Relaxed point defects in HfSi (Pnma)

Each is one defect in a periodic cell, named by the atoms that it adds and removes. Nearby atoms may have rearranged, and its site needn't be the most stable one. Unless it was free, the lattice is the bulk crystal's, which may come from another functional.

Na in place of one Si atom (Hf24NaSi23), relaxed in r2SCAN:
48
Lattice="6.8684 -3.7717 -5.2262 13.7368 -7.5434 0 -6.8684 -7.5434 0" pbc="T T T"
Hf 14.937 -14.121 -4.589
Hf 1.217 -10.373 -4.588
Hf 8.071 -10.376 -4.584
Hf 14.95 -10.366 -4.589
Hf 8.07 -6.627 -4.587
Si 10.029 -16.046 -4.501
Si 3.139 -12.281 -4.529
Si 16.875 -12.258 -4.506
Si 10.026 -12.233 -4.503
Si 3.132 -8.471 -4.521
Si 10.01 -8.479 -4.515
Hf 8.158 -14.135 -4.368
Si 13.444 -12.244 -3.35
Si 6.564 -8.497 -3.351
Hf 11.507 -14.128 -3.284
Si 6.558 -12.251 -3.333
Hf 4.598 -10.369 -3.279
Hf 11.509 -10.361 -3.276
Si -0.281 -8.475 -3.333
Si 13.449 -8.487 -3.326
Hf 4.631 -6.607 -3.28
Hf 11.521 -6.608 -3.28
Si 6.597 -4.73 -3.326
Hf 4.625 -2.842 -3.297
Hf 9.091 -16.036 -1.951
Hf 2.308 -12.376 -1.987
Hf 9.077 -12.253 -1.96
Hf 9.088 -8.494 -1.969
Hf 2.294 -8.381 -1.984
Hf 2.227 -4.699 -1.96
Si 7.137 -10.374 -1.899
Si 14.029 -10.371 -1.897
Si 0.287 -6.592 -1.91
Si 7.151 -6.615 -1.904
Si 7.131 -14.138 -1.841
Na 0.372 -10.374 -1.698
Si 3.808 -2.831 -0.766
Hf 5.634 -12.225 -0.66
Si 3.639 -10.372 -0.739
Si 10.59 -10.372 -0.737
Hf 5.639 -8.505 -0.671
Hf 12.529 -8.513 -0.658
Si -3.168 -6.583 -0.733
Si 3.725 -6.592 -0.735
Si 10.624 -6.629 -0.73
Hf -1.215 -4.709 -0.676
Hf -1.265 -8.381 -0.641
Hf 5.617 -4.819 -0.63
